Relaxed structures from a DFT study of these cases:
- N on O's site with added H near the interface of amorphous HfO2 on amorphous In3GaZn2O8
- N on O's site near the interface of amorphous HfO2 on amorphous In3GaZn2O8

They can include metastable forms and reference structures, such as a clean host or a free molecule. Learned potentials proposed many of the starting structures, and made any amorphous part.

A periodic cell (Ga10HHf40In30NO159Zn20, charge +3, net moment 1 μB), relaxed in r2SCAN:
261
Lattice="11 0 0 0 11 0 0 0 26.6804" pbc="T T T"
O 4.301 5.748 0.334
In 1.707 9.267 0.277
O 5.05 0.004 0.518
Ga 0.807 4.106 0.715
O 3.456 8.269 0.737
In 9.593 1.842 0.939
O 10.482 5.408 0.896
Zn 5.02 1.872 1.074
O 0.385 7.789 1.116
O 6.944 5.316 1.423
Zn 6.881 7.421 1.433
O 7.402 9.653 1.475
O 8.833 7.348 1.588
In 9.599 9.399 1.802
O 0.52 2.647 1.868
O 0.682 10.207 1.921
In 1.812 0.972 2.018
O 1.9 5.024 2.028
In 4.831 9.512 1.978
In 3.64 6.506 2.126
Zn 7.195 0.418 2.261
In 8.828 5.284 2.302
O 3.512 2.171 2.407
Zn 5.878 4.108 2.435
Ga 0.709 6.466 2.39
O 9.209 0.415 2.48
O 6.341 2.254 2.548
O 9.056 3.216 2.727
O 5.365 7.608 2.773
O 3.108 10.43 2.95
Zn 2.986 3.802 3.299
O 2.09 7.325 3.305
O 4.56 5.006 3.486
O 5.782 10.704 3.552
O 10.505 5.86 3.651
In 1.548 9.245 3.733
Zn 4.268 0.892 3.776
In 10.905 3.511 3.866
O 10.265 9.084 3.905
Zn 7.708 2.406 3.961
O 0.638 1.354 4.111
O 7.904 5.623 4.245
In 9.964 0.143 4.511
In 5.787 6.565 4.657
In 9.232 7.374 4.669
O 1.826 3.791 4.896
O 7.276 8.091 4.887
O 8.021 0.684 4.963
In 6.65 9.947 5.326
O 3.486 1.387 5.439
O 9.84 3.65 5.64
O 7.083 3.085 5.694
O 3.869 6.885 5.691
O 1.873 9.199 5.787
In 1.52 1.77 5.949
Ga 8.107 4.642 5.853
In 2.646 5.265 6.218
O 4.733 9.73 6.328
O 6.328 5.494 6.368
O 10.821 0.147 6.464
Ga 3.391 8.437 6.546
O 9.89 7.946 6.555
Ga 4.223 0.443 6.828
Zn 5.521 3.585 6.853
Zn 0.303 9.198 6.915
In 7.646 1.42 6.974
O 7.496 10.34 7.215
O 5.563 1.546 7.384
O 3.818 4.165 7.485
O 8.837 5.308 7.451
O 1.042 5.527 7.458
H 1.957 10.913 7.505
In 10.584 4.004 7.674
O 0.974 2.293 7.911
Ga 9.178 7.043 7.946
N 2.763 0.252 8.037
O 9.141 2.314 8.073
Zn 6.389 6.046 8.174
O 2.914 8.072 8.303
In 10.346 0.552 8.504
O 6.352 4.062 8.797
O 7.569 7.522 8.776
O 0.515 9.732 8.833
Zn 1.513 6.708 8.957
In 7.058 9.626 9.089
O 10.466 6.994 9.285
Zn 5.45 1.261 9.379
Zn 2.166 1.872 9.398
In 4.328 4.433 9.529
O 7.324 1.212 9.682
In 2.676 9.689 9.666
O 9.078 10.011 9.719
O 5.055 10.338 9.656
In 8.03 3.336 9.755
O 10.062 4.224 9.797
O 5.298 6.4 9.838
O 4.029 2.401 9.884
O 2.668 5.613 10.245
Ga 10.524 8.774 10.219
O 10.474 1.171 10.476
O 1.41 8.041 10.701
O 2.363 0.415 10.812
Ga 9.828 5.873 10.787
In 7.03 7.022 11.011
In 3.788 7.147 11.135
In 8.548 0.522 11.228
O 1.694 2.916 11.158
O 8.034 5.216 11.213
O 6.773 9.083 11.239
O 9.204 7.617 11.307
In 10.636 3.005 11.551
O 3.639 9.118 11.646
Ga 5.25 10.095 11.607
Zn 0.75 0.332 11.797
O 8.533 2.64 11.77
In 3.65 1.897 11.928
O 4.097 4.039 12.122
In 2.067 4.738 12.117
O 10.808 9.649 12.067
O 5.534 0.895 12.249
O 10.903 5.189 12.188
O 5.412 6.743 12.56
In 1.31 8.287 12.791
Zn 8.057 4.128 12.921
O 10.875 1.497 13.125
In 9.112 8.734 13.066
O 8.233 10.73 13.125
O 2.571 6.562 13.199
Ga 5.026 5.082 13.284
O 2.744 0.973 13.589
O 5.297 9.866 13.689
O 6.449 4.128 13.897
O 10.683 7.424 13.87
O 1.27 3.864 13.967
Zn 5.88 8.028 14.011
O 7.726 7.641 14.062
Hf 6.365 0.512 14.231
Zn 3.452 10.277 14.321
O 9.308 4.339 14.432
Hf 10.994 5.516 14.381
Zn 9.725 0.602 14.484
Hf 1.295 1.922 14.616
O 2.203 8.776 14.651
O 4.301 5.319 15.003
O 5.207 1.992 15.15
Hf 3.108 6.997 15.334
O 0.449 0.003 15.37
O 8.056 0.708 15.39
O 10.401 2.404 15.567
Zn 8.265 6.784 15.633
O 4.847 8.02 15.672
O 1.452 5.916 15.835
Hf 5.758 3.973 15.855
O 2.418 2.333 16.236
O 5.876 10.811 16.171
O 9.919 5.92 16.264
O 3.118 10.7 16.254
O 6.882 5.553 16.437
Hf 9.253 3.852 16.478
O 7.424 2.949 16.556
Hf 1.353 9.748 16.672
Hf 4.293 1.214 16.859
O 7.585 8.049 17.035
Hf 5.745 9.031 17.189
Hf 7.748 0.983 17.337
O 2.443 7.864 17.256
O 10.756 8.328 17.349
O 4.502 3.493 17.375
O 0.142 4.108 17.554
Hf 0.655 6.475 17.669
O 9.435 10.764 17.664
Hf 2.078 3.359 17.897
O 9.287 2.2 18.155
O 5.897 1.32 18.3
O 8.658 4.792 18.25
Hf 9.011 8.875 18.336
Hf 6.924 6.212 18.362
O 5.265 7.449 18.441
O 1.28 10.703 18.445
O 4.446 9.963 18.516
O 7.187 10.086 18.533
O 3.349 1.878 18.676
O 2.158 5.237 18.707
O 0.914 2.185 19.116
Hf 10.501 0.599 19.217
O 6.065 4.786 19.282
Hf 3.556 8.215 19.418
Hf 5.212 3.002 19.463
Hf 10.164 3.701 19.476
O 10.655 5.881 19.471
O 8.323 7.234 19.468
O 1.457 7.751 19.719
O 10 9.54 19.974
Hf 2.493 0.707 20.116
Hf 5.887 10.736 20.067
O 6.82 2.438 20.488
O 4.502 1.08 20.737
O 9.835 1.967 20.666
O 8.727 4.482 20.697
Hf 1.523 5.821 20.653
O 3.607 6.612 20.652
O 2.686 9.734 20.738
O 5.046 9.071 20.901
O 0.62 0.207 20.997
O 0.508 4.017 21.046
O 4.27 3.732 21.121
Hf 9.259 6.352 21.143
Hf 0.666 9.102 21.21
O 7.308 10.681 21.409
O 2.276 1.949 21.732
O 0.07 6.995 21.847
Hf 7.484 3.494 21.986
Hf 0.292 2.137 22.119
O 8.008 7.626 22.08
Hf 4.379 5.525 22.24
O 6.395 5.217 22.356
O 2.242 5.668 22.535
Hf 3.883 9.151 22.62
Hf 4.134 2.175 22.67
Hf 8.189 9.537 22.678
O 1.94 8.575 22.814
O 10.208 9.415 22.791
O 8.832 5.367 23.048
O 4.163 0.054 23.117
O 6.179 2.374 23.234
O 8.904 2.613 23.247
O 4.799 7.387 23.267
O 4.019 4.072 23.619
O 0.584 0.687 23.726
O 0.437 3.269 23.809
Hf 7.23 6.598 23.802
Hf 1.334 6.885 23.847
O 7.258 8.654 24.265
O 8.602 10.927 24.256
Hf 9.711 4.213 24.53
O 3.208 1.862 24.572
Hf 7.508 1.706 24.668
Hf 10.49 10.257 24.707
O 6.111 0.201 24.918
O 10.904 5.921 24.892
O 3.726 9.206 24.856
O 5.726 5.797 24.995
O 2.785 6.316 25.048
O 0.569 8.512 25.241
Hf 4.104 0.131 25.272
Hf 1.161 1.904 25.281
O 8.016 3.521 25.455
O 8.385 6.264 25.477
Hf 3.848 4.318 25.599
Hf 4.465 7.391 25.614
Hf 7.259 9.901 26.081
O 10.826 0.573 26.207
O 10.568 3.131 26.17
O 9.268 9.158 26.217
O 2.145 3.534 26.274
Zn 6.748 4.692 26.296
Hf 10.006 7.128 26.344
O 5.277 3.158 26.368
O 2.362 0.325 26.51
O 7.899 0.977 26.639
O 6.028 8.294 26.553

A periodic cell (Ga10HHf40In30NO159Zn20, charge +4), relaxed in r2SCAN:
261
Lattice="11 0 0 0 11 0 0 0 26.6804" pbc="T T T"
O 7.889 0.919 0.067
O 4.339 5.714 0.333
In 1.718 9.257 0.275
O 5.055 0.001 0.548
O 3.459 8.244 0.74
Ga 0.856 4.072 0.757
O 10.527 5.396 0.92
In 9.653 1.813 0.962
Zn 5.01 1.888 1.027
O 0.368 7.805 1.155
O 6.982 5.32 1.439
Zn 6.925 7.43 1.47
O 7.462 9.577 1.485
O 8.855 7.327 1.656
In 9.688 9.373 1.818
O 0.562 2.618 1.941
In 4.802 9.488 1.976
O 0.764 10.203 1.973
Zn 7.216 0.416 2.082
In 1.881 0.959 2.062
O 1.931 5.013 2.058
In 3.661 6.477 2.114
In 8.871 5.234 2.325
O 3.55 2.199 2.381
Zn 5.912 4.101 2.434
Ga 0.732 6.455 2.412
O 9.234 0.377 2.492
O 6.34 2.229 2.553
O 9.089 3.172 2.77
O 5.381 7.598 2.773
O 3.172 10.451 3.048
O 2.126 7.32 3.305
Zn 3.021 3.789 3.359
O 5.882 10.689 3.448
O 4.597 4.995 3.492
Zn 4.433 0.958 3.716
O 10.525 5.842 3.671
In 1.605 9.23 3.801
In 10.952 3.442 3.949
O 10.314 9.079 3.923
Zn 7.713 2.341 3.96
O 7.892 5.593 4.244
O 0.731 1.343 4.279
In 10.012 0.14 4.55
In 9.257 7.357 4.644
In 5.79 6.543 4.652
O 7.293 8.041 4.91
O 8.044 0.667 4.974
O 1.866 3.804 4.951
In 6.695 9.923 5.269
O 3.773 1.587 5.367
O 7.098 3.042 5.709
O 9.824 3.685 5.672
Ga 8.114 4.616 5.838
O 3.914 6.875 5.754
O 1.869 9.078 5.868
In 1.759 1.772 6.095
O 4.759 9.723 6.204
In 2.657 5.286 6.259
O 6.277 5.394 6.359
O 10.661 0.071 6.541
O 9.889 7.93 6.527
Ga 3.458 8.43 6.611
Ga 4.324 0.456 6.748
Zn 5.515 3.527 6.812
In 7.71 1.377 7.004
Zn 0.249 9.212 6.953
H 2.191 10.589 7.068
O 7.409 10.331 7.207
O 5.61 1.577 7.43
O 3.836 4.126 7.486
O 8.758 5.348 7.451
O 1.043 5.602 7.479
N 2.665 0.321 7.613
In 10.546 4.069 7.702
O 0.895 2.438 7.921
Ga 9.114 7.103 7.919
O 9.121 2.336 8.136
Zn 6.48 5.999 8.155
O 3.049 8.099 8.44
In 10.472 0.639 8.545
O 7.527 7.578 8.748
O 6.358 4.016 8.786
O 0.578 9.747 8.87
Zn 1.383 6.719 9.022
In 7.069 9.705 9.122
O 10.381 7.046 9.258
Zn 5.446 1.327 9.424
Zn 2.067 2.123 9.416
In 2.716 10.003 9.409
In 4.37 4.43 9.562
O 4.949 10.415 9.601
O 7.309 1.145 9.702
O 9.121 10.066 9.727
In 8.041 3.372 9.771
O 10.051 4.29 9.813
O 5.367 6.357 9.753
O 3.984 2.427 9.872
O 2.687 5.645 10.167
Ga 10.541 8.826 10.261
O 10.536 1.243 10.538
In 3.782 7.378 10.597
O 2.296 0.557 10.691
O 1.258 7.845 10.732
Ga 9.798 5.955 10.799
In 6.996 7.08 11.069
In 8.614 0.576 11.249
O 1.66 3.023 11.207
O 8.009 5.284 11.185
O 6.61 9.113 11.15
O 9.169 7.709 11.321
O 3.459 9.168 11.52
In 10.618 3.107 11.645
Ga 5.103 10.134 11.578
O 8.515 2.701 11.762
Zn 0.848 0.446 11.919
In 3.587 1.977 11.946
O 4.062 4.1 12.061
In 2.058 4.872 12.081
O 10.906 9.712 12.06
O 5.42 0.911 12.217
O 10.881 5.276 12.174
O 5.24 6.834 12.443
In 1.373 8.313 12.788
Zn 8.078 4.24 12.916
In 9.152 8.797 13.114
O 8.14 10.718 13.059
O 10.742 1.478 13.151
Ga 4.991 5.17 13.209
O 2.48 0.925 13.449
O 2.254 6.471 13.444
O 5.161 9.871 13.624
O 6.399 4.152 13.758
O 1.168 3.852 13.92
O 10.674 7.55 13.922
Zn 5.803 8.04 13.939
O 7.664 7.659 13.964
Hf 6.328 0.435 14.219
Zn 3.348 10.355 14.339
O 9.268 4.594 14.393
Hf 0.069 5.629 14.392
Zn 9.692 0.66 14.633
Hf 1.153 1.99 14.709
O 2.232 8.771 14.69
O 5.176 1.952 15.043
O 4.327 5.324 14.963
O 8.019 0.406 15.424
Hf 3.101 6.967 15.386
O 0.425 10.956 15.373
Zn 8.29 6.753 15.507
O 10.331 2.389 15.608
O 4.869 7.987 15.643
Hf 5.803 3.924 15.732
O 1.499 5.834 15.943
O 5.768 10.763 16.13
O 2.427 2.401 16.195
O 7.005 5.434 16.347
O 9.982 5.976 16.265
O 3.054 10.779 16.256
O 7.464 2.812 16.36
Hf 9.218 3.905 16.419
Hf 1.331 9.742 16.673
Hf 4.32 1.233 16.826
O 7.625 7.956 17.009
Hf 5.782 8.946 17.17
Hf 7.776 0.945 17.341
O 4.645 3.413 17.311
O 2.474 7.851 17.297
O 10.782 8.319 17.368
O 0.096 4.07 17.562
Hf 0.633 6.459 17.698
O 9.467 10.714 17.671
Hf 1.996 3.333 17.9
O 9.222 2.106 18.249
O 8.618 4.674 18.234
O 5.922 1.276 18.298
Hf 7.047 6.078 18.305
Hf 9.017 8.832 18.323
O 5.294 7.377 18.397
O 4.468 9.891 18.503
O 7.199 10.036 18.489
O 1.279 10.679 18.466
O 3.342 1.889 18.654
O 2.154 5.173 18.733
O 0.878 2.142 19.12
Hf 10.473 0.562 19.25
O 6.01 4.795 19.292
Hf 5.213 2.988 19.425
Hf 10.069 3.671 19.45
Hf 3.575 8.144 19.359
O 10.661 5.852 19.5
O 8.332 7.197 19.47
O 1.456 7.703 19.725
O 10 9.488 19.99
Hf 5.884 10.672 20.027
Hf 2.498 0.665 20.076
O 6.822 2.461 20.49
O 3.607 6.569 20.643
O 4.522 1.038 20.707
O 9.821 1.94 20.721
O 8.714 4.489 20.736
Hf 1.517 5.771 20.658
O 2.707 9.691 20.716
O 5.072 9.021 20.899
O 0.637 0.176 21.008
O 0.488 3.98 21.047
O 4.284 3.691 21.12
Hf 9.274 6.35 21.134
Hf 0.688 9.068 21.193
O 7.325 10.657 21.37
O 2.303 1.913 21.71
O 0.083 6.971 21.878
Hf 7.493 3.48 22.011
Hf 0.327 2.126 22.095
O 8.025 7.618 22.095
Hf 4.389 5.488 22.207
O 6.407 5.195 22.376
O 2.258 5.63 22.545
Hf 4.145 2.138 22.645
Hf 3.899 9.12 22.588
Hf 8.195 9.536 22.667
O 1.953 8.553 22.818
O 10.207 9.41 22.801
O 4.195 0.019 23.115
O 8.841 5.344 23.092
O 6.194 2.344 23.262
O 8.874 2.599 23.314
O 4.801 7.355 23.274
O 4.036 4.039 23.609
O 0.607 0.658 23.746
O 0.438 3.231 23.825
Hf 7.249 6.577 23.793
Hf 1.352 6.859 23.833
O 7.256 8.639 24.266
O 8.593 10.911 24.303
O 3.222 1.83 24.566
Hf 9.735 4.174 24.551
Hf 7.493 1.712 24.713
Hf 10.506 10.234 24.699
O 10.922 5.898 24.9
O 3.742 9.18 24.864
O 6.126 0.176 24.957
O 5.753 5.779 24.998
O 2.807 6.286 25.061
Hf 4.118 0.101 25.263
Hf 1.188 1.874 25.291
O 0.586 8.485 25.254
O 8.389 6.265 25.512
O 8.078 3.475 25.564
Hf 3.873 4.291 25.581
Hf 4.48 7.365 25.593
Hf 7.294 9.841 26.044
O 10.842 0.542 26.23
O 10.624 3.11 26.216
O 9.294 9.12 26.231
O 5.341 3.133 26.315
O 2.19 3.497 26.303
Zn 6.793 4.715 26.299
Hf 10.039 7.095 26.341
O 2.389 0.303 26.526
O 6.045 8.275 26.581

A periodic cell (Ga10HHf40In30NO159Zn20, charge +4), relaxed in r2SCAN:
261
Lattice="11 0 0 0 11 0 0 0 26.6804" pbc="T T T"
O 7.872 0.949 0.027
O 4.305 5.757 0.34
In 1.694 9.275 0.268
O 5.03 0.034 0.544
Ga 0.813 4.119 0.716
O 3.439 8.275 0.739
In 9.604 1.853 0.941
O 10.481 5.426 0.907
Zn 4.957 1.904 1.074
O 0.35 7.819 1.141
O 6.944 5.362 1.427
Zn 6.887 7.458 1.453
O 7.392 9.626 1.483
O 8.82 7.367 1.633
In 9.623 9.409 1.797
O 0.517 2.665 1.882
O 0.686 10.229 1.93
In 1.81 0.989 2.016
O 1.893 5.041 2.036
In 4.791 9.521 1.972
Zn 7.155 0.458 2.103
In 3.628 6.518 2.122
In 8.826 5.286 2.314
O 3.501 2.186 2.433
Zn 5.862 4.129 2.391
Ga 0.696 6.479 2.398
O 9.166 0.413 2.472
O 6.338 2.274 2.529
O 9.042 3.221 2.742
O 5.356 7.627 2.771
O 3.102 10.447 2.971
Zn 2.977 3.822 3.316
O 2.08 7.341 3.307
O 4.564 5.014 3.481
O 5.794 10.74 3.495
O 10.488 5.874 3.66
In 1.533 9.26 3.737
Zn 4.258 0.895 3.797
In 10.902 3.515 3.871
O 10.252 9.109 3.908
Zn 7.675 2.388 3.959
O 0.617 1.368 4.12
O 7.887 5.637 4.26
In 9.942 0.16 4.517
In 5.776 6.571 4.65
In 9.212 7.401 4.664
O 1.818 3.809 4.91
O 7.248 8.101 4.911
O 8.004 0.706 4.982
In 6.625 9.975 5.301
O 3.476 1.401 5.454
O 9.839 3.662 5.648
O 7.086 3.093 5.717
O 3.87 6.907 5.683
Ga 8.13 4.642 5.845
O 1.86 9.227 5.784
In 1.505 1.769 5.965
In 2.651 5.287 6.216
O 4.709 9.777 6.304
O 6.297 5.471 6.377
O 10.806 0.179 6.476
O 9.884 7.97 6.545
Ga 3.384 8.466 6.531
Ga 4.189 0.471 6.871
Zn 5.533 3.597 6.853
Zn 0.296 9.225 6.916
In 7.642 1.416 7.012
O 7.455 10.347 7.204
O 5.545 1.593 7.385
O 8.832 5.331 7.438
O 3.841 4.186 7.482
O 1.056 5.559 7.465
H 1.934 10.987 7.576
In 10.587 4.034 7.687
O 0.964 2.353 7.917
Ga 9.17 7.072 7.936
N 2.745 0.325 8.099
O 9.148 2.334 8.08
Zn 6.378 6.06 8.186
O 2.906 8.081 8.281
In 10.351 0.571 8.528
O 6.343 4.074 8.787
O 7.557 7.531 8.76
O 0.508 9.748 8.83
Zn 1.502 6.74 8.971
In 7.054 9.626 9.085
O 10.456 7.019 9.272
Zn 5.457 1.295 9.402
Zn 2.174 1.843 9.389
O 7.337 1.247 9.63
In 4.327 4.44 9.556
In 2.671 9.701 9.635
O 5.074 10.379 9.632
O 9.069 10.04 9.709
In 8.033 3.392 9.75
O 10.066 4.251 9.787
O 5.296 6.401 9.846
O 4.032 2.41 9.909
O 2.658 5.626 10.228
Ga 10.518 8.806 10.229
O 10.495 1.174 10.502
O 1.393 8.043 10.678
O 2.352 0.423 10.822
Ga 9.831 5.909 10.78
In 7.03 7.042 11.032
O 1.684 2.905 11.098
In 8.547 0.564 11.219
O 8.04 5.248 11.18
In 3.79 7.143 11.158
O 6.74 9.087 11.209
O 9.211 7.659 11.31
In 10.625 3.023 11.559
O 3.623 9.135 11.583
Ga 5.234 10.109 11.599
O 8.521 2.678 11.739
Zn 0.79 0.374 11.896
In 3.654 1.91 11.974
O 4.07 4.055 12.096
In 2.048 4.745 12.094
O 10.846 9.675 12.066
O 5.521 0.892 12.23
O 10.907 5.209 12.157
O 5.425 6.743 12.56
In 1.332 8.293 12.792
Zn 8.056 4.172 12.907
O 10.815 1.511 13.139
O 2.612 6.568 13.147
In 9.142 8.784 13.087
O 8.18 10.743 13.07
Ga 5.005 5.084 13.279
O 2.623 0.962 13.549
O 5.247 9.857 13.67
O 6.408 4.062 13.81
O 1.239 3.865 13.914
O 10.701 7.447 13.854
O 7.74 7.677 14.046
Zn 5.889 8.037 14.007
Hf 6.373 0.447 14.246
Zn 3.408 10.323 14.337
O 9.231 4.511 14.404
Hf 10.984 5.536 14.373
Zn 9.732 0.689 14.593
Hf 1.213 1.962 14.7
O 2.238 8.752 14.651
O 4.32 5.295 15.004
O 5.187 1.931 15.096
O 8.071 0.447 15.423
Hf 3.135 6.987 15.353
O 0.466 10.95 15.355
O 10.401 2.396 15.625
Zn 8.297 6.733 15.572
O 4.888 7.985 15.669
Hf 5.802 3.903 15.791
O 1.48 5.892 15.813
O 2.448 2.374 16.223
O 5.843 10.767 16.178
O 9.977 5.928 16.256
O 3.096 10.719 16.267
O 7.462 2.807 16.406
Hf 9.236 3.847 16.445
O 6.968 5.446 16.377
Hf 1.349 9.732 16.679
Hf 4.329 1.193 16.856
O 7.633 7.954 17.039
Hf 5.802 8.948 17.201
Hf 7.781 0.921 17.346
O 2.479 7.832 17.26
O 4.624 3.41 17.356
O 10.79 8.296 17.357
O 0.141 4.093 17.566
Hf 0.65 6.428 17.646
O 9.478 10.708 17.676
Hf 2.038 3.326 17.913
O 9.256 2.12 18.215
O 8.635 4.679 18.238
O 5.933 1.271 18.325
Hf 7.047 6.076 18.332
Hf 9.04 8.823 18.335
O 5.306 7.383 18.427
O 4.479 9.904 18.514
O 7.218 10.03 18.519
O 1.288 10.676 18.464
O 3.355 1.866 18.671
O 2.174 5.199 18.702
O 0.899 2.147 19.123
Hf 10.491 0.572 19.24
O 6.023 4.787 19.315
Hf 5.216 2.98 19.448
Hf 10.093 3.688 19.446
Hf 3.593 8.158 19.385
O 10.677 5.878 19.484
O 8.337 7.2 19.483
O 1.485 7.732 19.733
O 10.01 9.493 19.995
Hf 5.894 10.689 20.041
Hf 2.503 0.673 20.098
O 6.838 2.468 20.497
Hf 1.527 5.794 20.638
O 3.618 6.572 20.643
O 4.531 1.055 20.728
O 9.831 1.955 20.7
O 8.731 4.498 20.734
O 2.717 9.71 20.736
O 5.073 9.034 20.911
O 0.638 0.188 21.007
O 0.503 3.999 21.032
O 4.281 3.704 21.13
Hf 9.28 6.364 21.137
Hf 0.694 9.082 21.198
O 7.332 10.685 21.38
O 2.3 1.93 21.717
O 0.088 6.989 21.87
Hf 7.489 3.51 22.008
Hf 0.322 2.144 22.088
O 8.023 7.632 22.092
Hf 4.38 5.503 22.221
O 6.396 5.219 22.374
O 2.249 5.65 22.536
Hf 3.895 9.143 22.604
Hf 4.14 2.159 22.658
Hf 8.199 9.547 22.661
O 1.952 8.571 22.827
O 10.209 9.423 22.802
O 4.178 0.044 23.124
O 8.824 5.368 23.079
O 6.186 2.371 23.255
O 8.875 2.619 23.293
O 4.799 7.376 23.28
O 4.026 4.057 23.621
O 0.595 0.684 23.735
O 0.428 3.261 23.808
Hf 7.224 6.605 23.79
Hf 1.335 6.875 23.823
O 7.244 8.667 24.256
O 8.586 10.929 24.284
Hf 9.716 4.201 24.535
O 3.207 1.855 24.574
Hf 7.494 1.722 24.691
Hf 10.495 10.263 24.695
O 6.107 0.205 24.943
O 10.903 5.921 24.895
O 3.723 9.205 24.867
O 5.729 5.798 25.003
O 2.787 6.308 25.053
O 0.56 8.509 25.249
Hf 4.098 0.128 25.27
Hf 1.164 1.909 25.277
O 8.041 3.504 25.528
O 8.369 6.291 25.496
Hf 3.85 4.326 25.592
Hf 4.457 7.39 25.599
Hf 7.268 9.877 26.037
O 10.815 0.585 26.214
O 10.585 3.144 26.184
O 9.268 9.158 26.23
O 2.157 3.532 26.287
Zn 6.769 4.728 26.294
Hf 10.014 7.127 26.33
O 5.289 3.183 26.386
O 2.357 0.328 26.521
O 6.026 8.304 26.562
